Relaxed crystal structures

NiSc2SbO6 (P-31m), relaxed in r2SCAN+U+rVV10:
{"group": "P-31m", "cell": {"a": 5.248, "c": 5.13}, "sites": [["Ni", "1a", 0, 0, 0], ["Sc", "2c", "1/3", "2/3", 0], ["Sb", "1b", 0, 0, 0.5], ["O", "6k", 0.3197, 0, 0.2251]]}

NiSc2SbO6 (R-3), relaxed in r2SCAN+U+rVV10:
{"group": "R-3", "cell": {"a": 5.242, "c": 62.595}, "sites": [["Sb", "6c", "1/3", "2/3", 0.0203], ["Sc", "6c", 0, 0, 0.0496], ["Sc", "6c", "2/3", "1/3", 0.0577], ["Ni", "6c", "1/3", "2/3", 0.0846], ["Sc", "6c", 0, 0, 0.0952], ["Ni", "6c", "2/3", "1/3", 0.1254], ["Sb", "6c", "1/3", "2/3", 0.1312], ["Sc", "6c", "2/3", "1/3", 0.1717], ["O", "18f", 0.3504, 0.3504, 0.0359], ["O", "18f", 0.3049, 0.008, 0.0733], ["O", "18f", 0.0317, 0.6664, 0.1126], ["O", "18f", 0.9896, 0.3544, 0.1485]]}

NiSc2SbO6 (I212121), relaxed in r2SCAN+U+rVV10:
{"group": "I2_12_12_1", "cell": {"a": 9.798, "b": 9.946, "c": 9.845}, "sites": [["Ni", "8d", 0.2555, 0.2535, 0.253], ["Sb", "4a", 0.4643, 0, 0.25], ["Sb", "4a", 0.9658, 0, 0.25], ["Sc", "4b", 0.25, 0.4611, 0], ["Sc", "4b", 0.25, 0.9623, 0], ["Sc", "4c", 0, 0.25, 0.4611], ["Sc", "4c", 0, 0.25, 0.9664], ["O", "8d", 0.4119, 0.1418, 0.3777], ["O", "8d", 0.3889, 0.3971, 0.1577], ["O", "8d", 0.847, 0.6145, 0.6178], ["O", "8d", 0.6206, 0.8334, 0.6125], ["O", "8d", 0.6353, 0.6269, 0.8577], ["O", "8d", 0.1561, 0.3869, 0.3916]]}

NiSc2SbO6 (P63/m), relaxed in r2SCAN+U+rVV10:
{"group": "P6_3/m", "cell": {"a": 5.299, "c": 29.105}, "sites": [["Sb", "2b", 0, 0, 0], ["Sc", "4f", "2/3", "1/3", 0.0594], ["Sc", "4f", "1/3", "2/3", 0.0792], ["Sb", "4e", 0, 0, 0.1471], ["Sc", "4f", "2/3", "1/3", 0.166], ["O", "12i", 0.3015, -0.0268, 0.0375], ["O", "12i", 0.686, 0.0361, 0.1132], ["O", "12i", 0.2963, -0.0087, 0.1876], ["Ni", "6h", 0.2619, -0.0725, 0.25]]}

NiSc2SbO6 (P-1), relaxed in r2SCAN+U+rVV10:
{"group": "P-1", "cell": {"a": 8.215, "b": 10.464, "c": 6.17, "alpha": 78.85, "beta": 79.39, "gamma": 76.98}, "sites": [["Sb", "2i", 0.1789, 0.0679, 0.7217], ["Sc", "2i", 0.3965, 0.0978, 0.164], ["Sb", "2i", 0.3533, 0.7367, 0.2138], ["Sc", "2i", 0.3535, 0.7374, 0.7061], ["Ni", "2i", 0.2771, 0.3622, 0.8451], ["Ni", "2i", 0.2806, 0.3633, 0.3595], ["Sc", "2i", 0.9199, 0.388, 0.9354], ["Sc", "2i", 0.92, 0.3875, 0.4273], ["O", "2i", 0.3869, 0.9305, 0.6781], ["O", "2i", 0.4058, 0.9123, 0.1319], ["O", "2i", 0.2364, 0.1732, 0.9199], ["O", "2i", 0.2438, 0.1764, 0.4276], ["O", "2i", 0.1864, 0.7769, 0.0043], ["O", "2i", 0.1846, 0.7813, 0.4757], ["O", "2i", 0.0944, 0.4007, 0.6317], ["O", "2i", 0.0979, 0.3999, 0.1372], ["O", "2i", 0.4738, 0.3247, 0.5791], ["O", "2i", 0.4646, 0.3063, 0.0585], ["O", "2i", 0.734, 0.4363, 0.7116], ["O", "2i", 0.748, 0.4339, 0.208]]}

NiSc2SbO6 (P-1), relaxed in r2SCAN+U+rVV10:
{"group": "P-1", "cell": {"a": 5.211, "b": 5.3, "c": 20.775, "alpha": 91.64, "beta": 86.06, "gamma": 119.91}, "sites": [["Sb", "2i", 0.3171, 0.6674, 0.061], ["Sc", "2i", 0.9562, -0.0024, 0.1511], ["Sc", "2i", 0.6186, 0.3341, 0.1723], ["Sc", "2i", 0.256, 0.6591, 0.2595], ["Sc", "2i", 0.9225, -0.0017, 0.2951], ["Sb", "2i", 0.5544, 0.3242, 0.3866], ["Ni", "2i", 0.2279, 0.6776, 0.3943], ["Ni", "2i", 0.8488, 0.695, 0.5007], ["O", "2i", 0.3179, 0.3518, 0.1082], ["O", "2i", 0.6181, 1.0004, 0.1077], ["O", "2i", 0.9695, 0.6517, 0.108], ["O", "2i", 0.2439, 0.0042, 0.2203], ["O", "2i", 0.9314, 0.2936, 0.2198], ["O", "2i", 0.6407, 0.695, 0.2196], ["O", "2i", 0.9085, 0.6349, 0.3305], ["O", "2i", 0.2677, 0.3676, 0.3304], ["O", "2i", 0.5466, 0.9964, 0.3331], ["O", "2i", 0.8684, 0.3792, 0.4433], ["O", "2i", 0.5123, 0.6127, 0.4412], ["O", "2i", 0.2122, 0.0189, 0.4384]]}

NiSc2SbO6 (P1), relaxed in r2SCAN+U+rVV10:
{"group": "P1", "cell": {"a": 10.464, "b": 5.231, "c": 21.014, "alpha": 89.97, "beta": 82.89, "gamma": 120}, "sites": [["Sb", "1a", 0.146, 0.646, 0.061], ["Sb", "1a", 0.6443, 0.6424, 0.0612], ["Sc", "1a", 0.4469, 0.9457, 0.1513], ["Sc", "1a", 0.9503, 0.9492, 0.1507], ["Sc", "1a", 0.2707, 0.2714, 0.1737], ["Sc", "1a", 0.7788, 0.2758, 0.1724], ["Ni", "1a", 0.0773, 0.5755, 0.2594], ["Sc", "1a", 0.5824, 0.582, 0.2553], ["Sc", "1a", 0.392, 0.8911, 0.2923], ["Sc", "1a", 0.911, 0.91, 0.2909], ["Ni", "1a", 0.2069, 0.2089, 0.378], ["Ni", "1a", 0.706, 0.2029, 0.376], ["Sb", "1a", 0.0317, 0.5329, 0.3979], ["Sb", "1a", 0.5334, 0.5309, 0.3986], ["Ni", "1a", 0.3372, 0.8364, 0.4849], ["Ni", "1a", 0.8372, 0.8365, 0.4846], ["Sc", "1a", 0.1612, 0.1619, 0.5135], ["Sc", "1a", 0.6609, 0.1585, 0.5127], ["Ni", "1a", 0.4648, 0.4632, 0.6001], ["Ni", "1a", 0.9663, 0.466, 0.5999], ["Sb", "1a", 0.2893, 0.7894, 0.6205], ["Sb", "1a", 0.795, 0.7928, 0.62], ["Ni", "1a", 0.0934, 0.0929, 0.7118], ["Sc", "1a", 0.5971, 0.0961, 0.7099], ["Sc", "1a", 0.4083, 0.4078, 0.7397], ["Sc", "1a", 0.929, 0.428, 0.7388], ["Sc", "1a", 0.2225, 0.7243, 0.8305], ["Sc", "1a", 0.722, 0.7196, 0.8274], ["Sc", "1a", 0.0483, 0.0497, 0.8465], ["Sc", "1a", 0.5497, 0.0475, 0.8501], ["Sb", "1a", 0.3518, 0.3502, 0.9402], ["Sb", "1a", 0.8524, 0.3527, 0.9392], ["O", "1a", 0.1384, 0.3113, 0.1066], ["O", "1a", 0.637, 0.3123, 0.1084], ["O", "1a", 0.2896, 0.9646, 0.1069], ["O", "1a", 0.7869, 0.9588, 0.108], ["O", "1a", 0.4638, 0.613, 0.1085], ["O", "1a", 0.9627, 0.6124, 0.1064], ["O", "1a", 0.0782, 0.9313, 0.2196], ["O", "1a", 0.579, 0.9391, 0.2212], ["O", "1a", 0.4189, 0.2201, 0.2212], ["O", "1a", 0.9203, 0.2173, 0.2199], ["O", "1a", 0.2775, 0.6185, 0.2204], ["O", "1a", 0.7785, 0.6174, 0.2204], ["O", "1a", 0.4078, 0.554, 0.3356], ["O", "1a", 0.9041, 0.5477, 0.3357], ["O", "1a", 0.0575, 0.264, 0.3361], ["O", "1a", 0.5516, 0.2565, 0.3352], ["O", "1a", 0.1981, 0.8528, 0.3364], ["O", "1a", 0.7016, 0.843, 0.3351], ["O", "1a", 0.3447, 0.202, 0.4444], ["O", "1a", 0.8436, 0.1993, 0.4438], ["O", "1a", 0.1752, 0.488, 0.4441], ["O", "1a", 0.6755, 0.4844, 0.4441], ["O", "1a", 0.0322, 0.8636, 0.4444], ["O", "1a", 0.533, 0.8626, 0.4437], ["O", "1a", 0.165, 0.8126, 0.5575], ["O", "1a", 0.6653, 0.8127, 0.5587], ["O", "1a", 0.3131, 0.5178, 0.558], ["O", "1a", 0.8118, 0.5138, 0.5582], ["O", "1a", 0.461, 0.1061, 0.5587], ["O", "1a", 0.9607, 0.1083, 0.5575], ["O", "1a", 0.1026, 0.4557, 0.6655], ["O", "1a", 0.604, 0.4631, 0.6665], ["O", "1a", 0.4334, 0.7442, 0.6666], ["O", "1a", 0.9362, 0.7454, 0.6658], ["O", "1a", 0.2912, 0.1228, 0.666], ["O", "1a", 0.7931, 0.1226, 0.6661], ["O", "1a", 0.4206, 0.0671, 0.7795], ["O", "1a", 0.9157, 0.06, 0.7791], ["O", "1a", 0.081, 0.7774, 0.7796], ["O", "1a", 0.5718, 0.7674, 0.779], ["O", "1a", 0.2197, 0.3853, 0.7799], ["O", "1a", 0.7239, 0.3743, 0.7788], ["O", "1a", 0.3613, 0.6863, 0.8931], ["O", "1a", 0.8601, 0.6818, 0.8904], ["O", "1a", 0.2093, 0.04, 0.8917], ["O", "1a", 0.7103, 0.0329, 0.8917], ["O", "1a", 0.0338, 0.3828, 0.8918], ["O", "1a", 0.5334, 0.3814, 0.8917]]}

NiSc2SbO6 (R3), relaxed in r2SCAN+U+rVV10:
{"group": "R3", "cell": {"a": 5.238, "c": 61.819}, "sites": [["Sb", "3a", "1/3", "2/3", 0.0203], ["Sc", "3a", 0, 0, 0.0499], ["Sc", "3a", "2/3", "1/3", 0.0582], ["Ni", "3a", "1/3", "2/3", 0.0858], ["Sc", "3a", 0, 0, 0.0962], ["Ni", "3a", "2/3", "1/3", 0.1254], ["Sb", "3a", "1/3", "2/3", 0.1322], ["Ni", "3a", 0, 0, 0.1613], ["Sc", "3a", "2/3", "1/3", 0.1704], ["Ni", "3a", "1/3", "2/3", 0.2009], ["Sb", "3a", 0, 0, 0.2071], ["Sc", "3a", "2/3", "1/3", 0.2375], ["Sc", "3a", "1/3", "2/3", 0.2486], ["Sc", "3a", 0, 0, 0.2785], ["Sc", "3a", "2/3", "1/3", 0.2853], ["Sb", "3a", "1/3", "2/3", 0.316], ["O", "9b", 0.3509, 0.3464, 0.0349], ["O", "9b", 0.304, 0.0066, 0.073], ["O", "9b", 0.0344, 0.6645, 0.1123], ["O", "9b", 0.991, 0.3538, 0.1489], ["O", "9b", 0.7026, 0.0031, 0.1874], ["O", "9b", 0.655, 0.6897, 0.2237], ["O", "9b", 0.3614, 0.324, 0.2613], ["O", "9b", 0.3181, 0.9797, 0.2988]]}

Ni2Sc5SbO12 (I212121), relaxed in r2SCAN+U+rVV10:
{"group": "I2_12_12_1", "cell": {"a": 9.667, "b": 9.748, "c": 9.757}, "sites": [["Ni", "8d", 0.2484, 0.2516, 0.2517], ["Sb", "4a", 0.4625, 0, 0.25], ["Sc", "4a", 0.9624, 0, 0.25], ["Sc", "4b", 0.25, 0.4685, 0], ["Sc", "4b", 0.25, 0.9618, 0], ["Sc", "4c", 0, 0.25, 0.4555], ["Sc", "4c", 0, 0.25, 0.9704], ["O", "8d", 0.4046, 0.1456, 0.3778], ["O", "8d", 0.3886, 0.3978, 0.1577], ["O", "8d", 0.8447, 0.6166, 0.616], ["O", "8d", 0.612, 0.845, 0.6163], ["O", "8d", 0.6215, 0.6078, 0.8474], ["O", "8d", 0.156, 0.3798, 0.3905]]}

NiSc2SbO6 (P-1), relaxed in r2SCAN+U+rVV10:
{"group": "P-1", "cell": {"a": 10.453, "b": 5.225, "c": 21.064, "alpha": 90.06, "beta": 82.88, "gamma": 119.97}, "sites": [["Sb", "2i", 0.1552, 0.6563, 0.0609], ["Sb", "2i", 0.639, 0.6385, 0.0612], ["Ni", "2i", 0.4494, 0.9522, 0.1502], ["Sc", "2i", 0.9539, 0.9518, 0.144], ["Sc", "2i", 0.2875, 0.288, 0.1689], ["Sc", "2i", 0.7668, 0.2662, 0.1682], ["Ni", "2i", 0.0802, 0.5809, 0.2611], ["Ni", "2i", 0.5796, 0.5786, 0.2624], ["Sb", "2i", 0.4021, 0.9003, 0.283], ["Sb", "2i", 0.9098, 0.9119, 0.2827], ["Ni", "2i", 0.2065, 0.2062, 0.3761], ["Sc", "2i", 0.7115, 0.2116, 0.3725], ["Sc", "2i", 0.0427, 0.5443, 0.4001], ["Sc", "2i", 0.5234, 0.5218, 0.4004], ["Sc", "2i", 0.3384, 0.8344, 0.4849], ["Sc", "2i", 0.8389, 0.8423, 0.485], ["O", "2i", 0.1427, 0.3158, 0.1072], ["O", "2i", 0.6362, 0.314, 0.1087], ["O", "2i", 0.2914, 0.9693, 0.109], ["O", "2i", 0.7877, 0.9608, 0.1072], ["O", "2i", 0.4634, 0.6219, 0.1086], ["O", "2i", 0.966, 0.6091, 0.1069], ["O", "2i", 0.0776, 0.9366, 0.2196], ["O", "2i", 0.5759, 0.9297, 0.2223], ["O", "2i", 0.4258, 0.2225, 0.2219], ["O", "2i", 0.9214, 0.2177, 0.2198], ["O", "2i", 0.2779, 0.6263, 0.2208], ["O", "2i", 0.7822, 0.6268, 0.2207], ["O", "2i", 0.4047, 0.574, 0.3294], ["O", "2i", 0.9074, 0.5788, 0.3287], ["O", "2i", 0.0489, 0.2394, 0.3288], ["O", "2i", 0.5463, 0.2326, 0.3297], ["O", "2i", 0.2169, 0.8626, 0.3289], ["O", "2i", 0.7189, 0.8571, 0.3291], ["O", "2i", 0.3345, 0.1797, 0.4439], ["O", "2i", 0.8387, 0.1963, 0.4416], ["O", "2i", 0.1871, 0.4852, 0.4436], ["O", "2i", 0.6818, 0.484, 0.4417], ["O", "2i", 0.0347, 0.8826, 0.4434], ["O", "2i", 0.5375, 0.8842, 0.4421]]}
